Relaxed surfaces of ScAu2Zr2 (I4/mmm)

Miller indices refer to the conventional cell with roughly a = 3.3 Å, c = 18.3 Å. A slab's termination, or an adsorbate's site, needn't be the most stable one. Unless it was free, the lattice is the bulk crystal's, which may come from another functional.

A (321) slab (24 Au, 12 Sc and 24 Zr atoms), relaxed in r2SCAN:
60
Lattice="9.3745 0 0 -3.0038 11.722 0 0 0 25.9739" pbc="T T F"
Au 1.224 2.934 7.598
Sc -0.997 4.889 7.817
Zr 4.72 3.537 7.992
Au 5.794 6.147 8.323
Zr 2.3 5.323 8.428
Au 0.22 7.299 8.617
Sc 7.094 8.878 8.645
Zr 3.808 8.053 8.865
Zr 1.143 9.971 9.061
Au 4.585 10.754 9.328
Au -1.239 11.533 9.368
Sc 8.876 1.689 9.488
Au 6.863 3.639 9.708
Zr 5.49 1.049 9.821
Zr 2.735 2.526 9.984
Au 0.249 4.515 10.392
Zr 4.353 5.259 10.639
Sc 7.542 6.411 10.612
Zr 1.759 7.096 10.963
Au -0.492 8.935 11.03
Au 5.209 8.059 11.259
Sc 6.504 10.617 11.438
Zr 2.953 9.925 11.499
Zr 0.347 11.636 11.819
Au 7.416 0.706 11.917
Au 0.875 1.625 12.169
Zr 4.849 2.642 12.362
Sc 7.994 3.463 12.421
Zr 2.158 4.36 12.581
Au 6.04 5.498 13.019
Au -0.27 6.07 12.955
Zr 3.612 7.208 13.393
Sc 7.15 8.105 13.553
Zr 0.921 8.926 13.611
Au 4.895 9.943 13.804
Au -1.646 10.862 14.057
Zr 2.419 11.654 14.155
Sc 8.64 0.951 14.536
Zr 2.816 1.643 14.474
Au 0.561 3.509 14.715
Au 6.262 2.633 14.944
Zr 4.011 4.473 15.011
Zr 1.417 6.309 15.335
Sc 7.602 5.158 15.362
Au 5.521 7.053 15.582
Zr 3.035 9.042 15.99
Zr 0.279 10.519 16.153
Au -1.093 7.929 16.266
Sc 6.269 9.879 16.486
Au 7.009 0.035 16.606
Au 1.185 0.814 16.646
Zr 4.627 1.597 16.913
Zr 1.962 3.515 17.108
Sc 8.051 2.69 17.329
Au 5.55 4.269 17.357
Zr 3.47 6.245 17.546
Au -0.024 5.421 17.65
Zr 1.05 8.031 17.982
Sc 6.767 6.679 18.157
Au 4.546 8.634 18.376

A (321) slab (36 Au, 18 Sc and 36 Zr atoms), relaxed in r2SCAN:
90
Lattice="9.3745 0 0 -3.0038 11.722 0 0 0 31.5515" pbc="T T F"
Au 1.29 2.874 7.596
Sc -0.934 4.768 7.857
Zr 4.795 3.525 7.991
Au 5.9 6.134 8.341
Zr 2.351 5.291 8.362
Au 0.215 7.221 8.623
Sc -2.257 8.853 8.744
Zr 3.845 8.03 8.77
Zr 1.152 9.891 9.057
Au 4.658 10.698 9.34
Au -1.161 11.513 9.407
Sc 8.938 1.623 9.465
Zr 5.506 0.973 9.743
Au 6.928 3.549 9.758
Zr 2.807 2.518 9.986
Au 0.4 4.449 10.432
Zr 4.412 5.252 10.595
Sc 7.631 6.313 10.652
Zr 1.859 7.076 10.89
Au -0.419 8.86 11.104
Au 5.204 8.05 11.187
Zr 2.976 9.9 11.47
Sc 6.565 10.619 11.484
Au 7.441 0.743 11.844
Zr 0.419 11.609 11.831
Au 0.949 1.662 12.134
Zr 4.945 2.593 12.347
Sc 8.117 3.498 12.483
Zr 2.314 4.329 12.665
Au 0.038 6.159 12.962
Au 5.883 5.32 13.078
Zr 3.587 7.149 13.393
Sc 7.102 7.977 13.408
Zr 0.974 8.903 13.684
Au 4.875 9.824 13.693
Au -1.461 10.714 14.12
Zr 2.518 11.65 14.2
Sc 8.73 0.826 14.405
Zr 2.888 1.63 14.497
Au 0.609 3.422 14.777
Au 6.398 2.665 14.886
Zr 4.107 4.419 15.187
Sc 7.712 5.27 15.289
Zr 1.51 6.177 15.5
Au 5.482 7.027 15.606
Au -0.914 8.077 15.946
Zr 3.058 8.926 16.051
Sc 6.231 9.834 16.263
Zr 0.462 10.684 16.364
Au 1.175 0.717 16.665
Au 3.96 11.682 16.774
Zr 4.684 1.752 17.055
Sc 8.216 2.556 17.147
Zr 2.05 3.454 17.352
Au 6.03 4.39 17.432
Au -0.306 5.28 17.858
Zr 3.594 6.2 17.868
Sc 6.841 7.127 18.144
Zr 0.982 7.955 18.159
Au -1.314 9.783 18.474
Au 4.531 8.945 18.589
Zr 2.255 10.775 18.886
Sc 5.826 11.606 19.069
Zr 2.628 0.789 19.205
Au 6.623 1.72 19.418
Au 0.131 2.639 19.707
Zr 4.15 3.494 19.72
Sc 7.378 4.484 20.068
Zr 1.592 5.204 20.081
Au 4.987 6.244 20.448
Au -0.635 7.054 20.365
Zr 2.71 8.028 20.662
Sc 6.312 8.79 20.9
Zr 0.157 9.852 20.957
Au 4.168 10.655 21.119
Zr 4.765 0.864 21.566
Zr 2.067 2.409 21.809
Au -2.359 11.555 21.793
Sc 8.009 1.759 22.086
Au 5.729 3.591 22.145
Au -0.089 4.406 22.212
Zr 3.417 5.213 22.495
Sc 6.826 6.25 22.807
Zr 0.723 7.073 22.781
Au 4.353 7.883 22.928
Au -1.332 8.97 23.211
Zr 2.217 9.813 23.189
Zr -0.227 11.579 23.561
Sc 5.503 10.336 23.695
Au 6.282 0.508 23.955

A (114) slab (12 Au, 6 Sc and 12 Zr atoms), relaxed in r2SCAN:
30
Lattice="4.7463 0 0 2.3732 10.2361 0 0 0 27.1537" pbc="T T F"
Au 4.746 6.559 7.908
Zr 2.373 1.779 8.102
Sc 2.373 8.029 8.379
Zr 4.746 3.8 8.855
Au 2.373 5.202 8.974
Au 4.746 9.464 9.152
Zr 4.746 0.932 9.969
Sc 4.746 6.814 10.5
Zr 2.373 2.812 10.882
Au 2.373 8.425 11.196
Au 4.746 4.236 11.761
Zr 4.746 10.089 12.034
Sc 2.373 5.816 12.535
Zr 4.746 1.61 13.03
Au 4.746 7.463 13.408
Au 2.373 3.105 13.746
Zr 2.373 8.958 14.124
Sc 4.746 4.752 14.619
Zr 2.373 0.479 15.12
Au 2.373 6.333 15.392
Au 4.746 2.143 15.958
Zr 4.746 7.757 16.272
Sc 2.373 3.755 16.653
Zr 2.373 9.637 17.184
Au 2.373 1.105 18.002
Au 4.746 5.366 18.179
Zr 2.373 6.769 18.299
Sc 4.746 2.54 18.775
Zr 4.746 8.79 19.052
Au 2.373 4.01 19.246

A (314) slab (40 Au, 20 Sc and 40 Zr atoms), relaxed in r2SCAN:
100
Lattice="10.6131 0 0 -2.1226 18.6285 0 0 0 25.3338" pbc="T T F"
Sc 0.175 0.088 7.598
Zr 7.499 3.672 8.07
Au 4.299 7.578 8.093
Au 3.185 16.913 8.079
Au 0.916 11.503 8.206
Zr 6.171 13.011 8.253
Au 1.977 2.051 8.355
Sc 7.314 0.361 8.61
Zr 9.349 6.099 8.577
Sc 6.392 9.58 8.611
Zr 4.026 4.058 8.74
Zr 8.324 15.209 8.674
Zr 3.074 13.357 8.943
Au 9.615 2.179 8.964
Au 1.118 7.589 8.978
Au -0.175 17.103 9.047
Sc 2.964 9.801 9.238
Au 8.501 11.802 9.158
Sc 4.084 0.519 9.255
Zr 6.301 6.086 9.376
Zr 5.245 15.555 9.409
Au 7.288 17.617 9.667
Zr 0.963 4.214 9.875
Au 5.959 2.474 9.963
Zr 0.033 13.518 9.994
Au 8.224 8.112 10.073
Sc -0.17 9.939 10.215
Au 4.92 11.423 10.161
Zr 3.177 6.415 10.408
Zr 2.073 15.817 10.438
Sc 1.035 0.737 10.623
Zr 8.495 4.351 10.93
Zr 7.377 13.673 11.048
Au 5.359 8.43 11.126
Au 4.312 17.799 11.148
Au 3.165 2.633 11.261
Au 2.079 11.719 11.338
Zr -0.042 6.658 11.414
Sc 7.365 10.449 11.546
Zr -1.157 16.007 11.462
Sc 8.512 1.149 11.561
Au 2.061 8.73 11.844
Zr 4.215 13.907 11.837
Au 1.168 18.13 11.816
Zr 5.312 4.599 11.863
Au -0.856 11.949 12.211
Zr 6.347 16.259 12.418
Au 0.146 2.783 12.497
Zr 7.405 6.865 12.465
Sc 5.355 1.301 12.583
Au 9.406 8.949 12.837
Sc 4.197 10.432 12.751
Zr 2.147 4.868 12.869
Zr 1.083 14.103 12.916
Au 8.285 18.412 13.122
Au 7.491 3.003 13.49
Zr 4.24 7.133 13.471
Au 6.262 12.231 13.518
Zr 3.214 16.454 13.497
Sc 2.187 1.284 13.788
Sc 1.04 10.584 13.773
Zr 9.594 5.075 13.919
Zr 8.586 14.354 13.871
Au 7.472 0.014 13.996
Au 6.387 9.1 14.073
Au 4.193 3.303 14.208
Au 3.117 12.562 14.185
Zr 0.053 16.689 14.286
Zr 1.057 7.382 14.404
Sc 8.517 10.996 14.711
Zr 6.375 5.318 14.925
Zr 5.356 14.545 14.895
Sc 9.722 1.794 15.119
Au 4.632 0.309 15.173
Au 1.328 3.621 15.261
Zr 7.396 16.843 15.34
Au 3.593 9.258 15.371
Zr 8.589 7.519 15.458
Au 0.141 12.744 15.667
Zr 2.185 14.807 15.925
Zr 3.25 5.647 15.957
Sc 6.588 1.932 16.096
Sc 5.468 11.213 16.078
Au -1.071 18.56 16.175
Au 7.604 13.258 16.286
Au 8.434 4.144 16.355
Au -0.063 9.554 16.37
Zr 4.355 17.004 16.391
Zr 5.525 7.674 16.594
Sc 3.159 2.153 16.723
Sc 2.238 11.372 16.724
Zr -0.895 15.152 16.66
Zr 0.203 5.633 16.756
Au 7.575 9.681 16.979
Au 8.636 0.23 17.128
Zr 1.258 17.35 17.081
Au 5.253 4.155 17.241
Zr 2.053 8.06 17.264
Au 4.244 13.448 17.255
Sc -1.236 11.645 17.736

A (318) slab (22 Au, 11 Sc and 22 Zr atoms), relaxed in r2SCAN with the first 21 atoms held:
55
Lattice="10.6131 0 0 3.1839 10.0136 0 0 0 25.3537" pbc="T T F"
Au 8.49 2.447 10.703
Sc 10.613 4.499 10.914
Au 2.123 6.552 11.125
Zr 4.245 8.586 11.345
Zr 3.184 0.863 11.445
Au 5.307 2.897 11.664
Sc 7.429 4.949 11.875
Au 9.552 7.002 12.086
Zr 11.674 9.036 12.306
Zr 10.613 1.313 12.406
Au 2.123 3.347 12.625
Sc 4.245 5.399 12.836
Au 6.368 7.451 13.048
Zr 8.49 9.486 13.267
Zr 7.429 1.763 13.367
Au 9.552 3.797 13.587
Sc 11.674 5.849 13.798
Au 3.184 7.901 14.009
Zr 5.307 9.936 14.228
Zr 4.245 2.213 14.328
Au 6.368 4.247 14.548
Zr 8.397 9.06 7.795
Zr 6.26 6.889 7.856
Au 7.43 1.057 8.019
Sc 9.559 3.125 8.1
Au 11.584 5.173 8.447
Zr 3.214 7.252 8.602
Zr 5.338 9.648 8.588
Au 8.557 5.663 8.731
Au 4.382 1.531 8.913
Sc 6.46 3.573 8.976
Zr 10.569 7.651 9.424
Zr 12.708 9.928 9.498
Au 0.925 1.979 9.791
Sc 3.085 3.918 9.756
Au 5.144 5.713 10.188
Zr 7.382 8.071 10.435
Zr 6.362 0.341 10.513
Sc 8.465 6.254 14.709
Au 10.568 8.238 14.848
Zr 9.547 0.38 15.219
Zr 1.063 2.67 15.294
Sc 5.249 6.728 15.825
Au 3.046 4.653 15.95
Au 7.506 8.726 15.933
Zr 6.385 0.82 16.161
Zr 8.535 3.085 16.261
Au 10.589 5.313 16.284
Sc 12.728 7.213 16.679
Au 4.214 9.27 16.733
Zr 3.302 1.1 16.948
Zr 5.333 3.559 17.034
Au 7.489 5.603 17.173
Sc 9.503 7.649 17.518
Au 11.575 9.577 17.699

A (301) slab (20 Au, 10 Sc and 20 Zr atoms), relaxed in r2SCAN with the first 18 atoms held:
50
Lattice="3.3561 0 0 -1.6781 27.2592 0 0 0 25.9481" pbc="T T F"
Zr 0 14.386 11.083
Sc 0 17.897 11.299
Zr 0 21.409 11.516
Au 0 25.184 11.749
Au 1.678 1.456 11.966
Zr 1.678 5.23 12.199
Sc 1.678 8.742 12.416
Zr 1.678 12.254 12.632
Au 1.678 16.028 12.865
Au 1.678 19.56 13.083
Zr 1.678 23.334 13.316
Sc 1.678 26.846 13.532
Zr 0 3.099 13.749
Au 0 6.873 13.982
Au 0 10.405 14.2
Zr 0 14.179 14.432
Sc 0 17.691 14.649
Zr 0 21.203 14.866
Au 0 10.85 7.694
Zr 0 14.367 7.767
Sc 0 18.085 8.245
Zr 0 21.817 8.19
Au 0 25.309 8.475
Au 1.678 1.722 8.734
Zr 1.678 5.266 8.943
Sc 1.678 8.972 9.024
Zr 1.678 12.413 9.324
Au 1.678 16.08 9.287
Au 1.678 19.955 9.518
Zr 1.678 23.563 9.951
Sc 1.678 27.053 9.971
Zr 0 3.272 10.41
Au 0 7.083 10.385
Au 0 10.544 11.024
Au 0 25.044 14.924
Zr 1.678 5.057 15.538
Au 1.678 1.246 15.563
Sc 1.678 8.535 15.977
Zr 1.678 12.025 15.998
Au 1.678 15.633 16.43
Zr 1.678 23.175 16.624
Au 1.678 19.508 16.661
Sc 1.678 26.616 16.924
Zr 0 3.063 17.005
Au 0 6.607 17.214
Au 0 10.279 17.473
Sc 0 17.503 17.703
Zr 0 13.771 17.758
Zr 0 21.221 18.181
Au 0 24.738 18.254

A (318) slab (22 Au, 11 Sc and 22 Zr atoms), relaxed in r2SCAN:
55
Lattice="10.6131 0 0 3.1839 10.0136 0 0 0 25.4736" pbc="T T F"
Zr 3.098 6.776 7.86
Au 5.325 8.823 7.974
Sc 4.247 0.881 8.144
Au 6.262 2.959 8.433
Zr 10.699 7.215 8.65
Zr 8.406 5.029 8.683
Sc 1.127 1.336 8.802
Au 12.774 9.339 8.823
Au 3.171 3.437 8.955
Au 10.81 3.957 9.415
Zr 5.281 5.501 9.35
Zr 7.576 7.833 9.381
Au 9.672 9.872 9.542
Sc 8.599 1.957 9.681
Zr 2.149 5.79 10.457
Zr 4.227 8.164 10.465
Au 3.11 0.236 10.785
Sc 5.227 2.308 10.875
Au 7.364 4.192 11.261
Zr 9.61 6.266 11.313
Zr 11.693 8.634 11.341
Au 10.644 0.734 11.527
Sc 2.053 2.788 11.599
Au 4.459 4.838 12.035
Zr 6.48 6.846 12.111
Au 7.53 1.226 12.206
Zr 8.558 9.136 12.221
Sc 9.552 3.15 12.737
Au 11.573 5.073 13.268
Zr 3.117 7.177 13.253
Au 4.031 1.461 13.439
Zr 5.194 9.467 13.362
Sc 6.438 3.511 13.875
Au 8.46 5.565 13.946
Zr 10.594 7.679 14.133
Zr 9.493 0.033 14.161
Au 1.127 2.107 14.213
Sc 3.263 3.991 14.599
Au 5.381 6.063 14.689
Zr 6.342 0.509 15.016
Zr 7.447 8.149 15.009
Sc 10.504 4.342 15.793
Au 12.616 6.44 15.932
Zr 3.209 0.798 16.124
Au 8.293 2.342 16.058
Zr 4.099 8.48 16.093
Au 5.319 2.862 16.519
Sc 7.363 4.963 16.672
Au 9.513 6.973 16.65
Zr 10.698 1.27 16.79
Zr 11.588 9.098 16.824
Au 2.229 3.34 17.041
Sc 4.243 5.418 17.33
Au 6.35 7.489 17.5
Zr 8.577 9.537 17.614

A (318) slab (34 Au, 17 Sc and 34 Zr atoms), relaxed in r2SCAN:
85
Lattice="10.6131 0 0 3.1839 10.0136 0 0 0 31.2409" pbc="T T F"
Zr 3.133 6.89 7.819
Au 5.332 8.865 7.998
Sc 4.265 0.884 8.129
Au 6.263 2.988 8.417
Zr 8.435 5.03 8.695
Zr 10.694 7.273 8.653
Sc 1.121 1.346 8.873
Au 12.766 9.35 8.898
Au 3.194 3.393 9.049
Zr 5.283 5.53 9.319
Zr 7.552 7.835 9.39
Au 10.778 3.913 9.562
Au 9.653 9.842 9.562
Sc 8.544 1.917 9.673
Zr 2.142 5.822 10.378
Zr 4.237 8.17 10.491
Au 3.139 0.222 10.793
Sc 5.255 2.311 10.859
Au 7.331 4.261 11.235
Zr 9.592 6.333 11.314
Zr 11.696 8.627 11.42
Au 10.643 0.716 11.594
Sc 2.111 2.781 11.668
Au 4.415 4.871 11.992
Zr 6.49 6.876 12.148
Au 7.569 1.238 12.278
Zr 8.571 9.179 12.276
Sc 9.596 3.218 12.581
Au 11.655 5.189 13.093
Zr 3.162 7.198 13.272
Zr 5.251 9.482 13.378
Au 4.074 1.496 13.472
Sc 6.332 3.55 13.787
Au 8.42 5.53 13.954
Zr 10.56 7.695 14.206
Zr 12.736 9.99 14.234
Au 1.064 2.125 14.287
Sc 3.237 4.039 14.62
Au 5.42 6.144 14.736
Zr 6.379 0.515 15.091
Zr 7.489 8.164 15.072
Au 8.598 2.52 15.322
Sc 10.613 4.499 15.62
Au 12.628 6.479 15.919
Zr 3.124 0.835 16.169
Zr 4.234 8.484 16.15
Au 5.193 2.855 16.505
Sc 7.376 4.96 16.621
Zr 10.666 1.304 17.035
Au 9.549 6.874 16.954
Zr 11.674 9.022 17.007
Au 2.193 3.468 17.287
Sc 4.281 5.449 17.453
Au 6.539 7.503 17.769
Zr 8.546 9.53 17.863
Zr 7.452 1.8 17.969
Au 9.571 3.809 18.148
Sc 11.63 5.781 18.66
Au 3.044 7.761 18.963
Zr 5.226 9.833 18.965
Zr 4.123 2.123 19.093
Au 6.198 4.128 19.249
Sc 8.502 6.218 19.573
Au 10.583 8.283 19.646
Zr 9.53 0.372 19.821
Zr 1.021 2.666 19.927
Au 3.282 4.738 20.006
Sc 5.358 6.688 20.382
Au 7.474 8.777 20.448
Zr 6.376 0.829 20.75
Zr 8.471 3.177 20.863
Sc 12.682 7.081 21.568
Au 10.448 5.086 21.679
Au 4.144 9.171 21.679
Zr 3.061 1.164 21.851
Zr 5.33 3.469 21.922
Au 7.419 5.606 22.192
Au 11.644 9.662 22.343
Sc 9.492 7.653 22.368
Zr 2.178 3.968 22.546
Zr 10.533 1.725 22.588
Au 4.35 6.01 22.824
Sc 6.348 8.115 23.112
Au 5.281 0.133 23.243
Zr 7.48 2.109 23.422
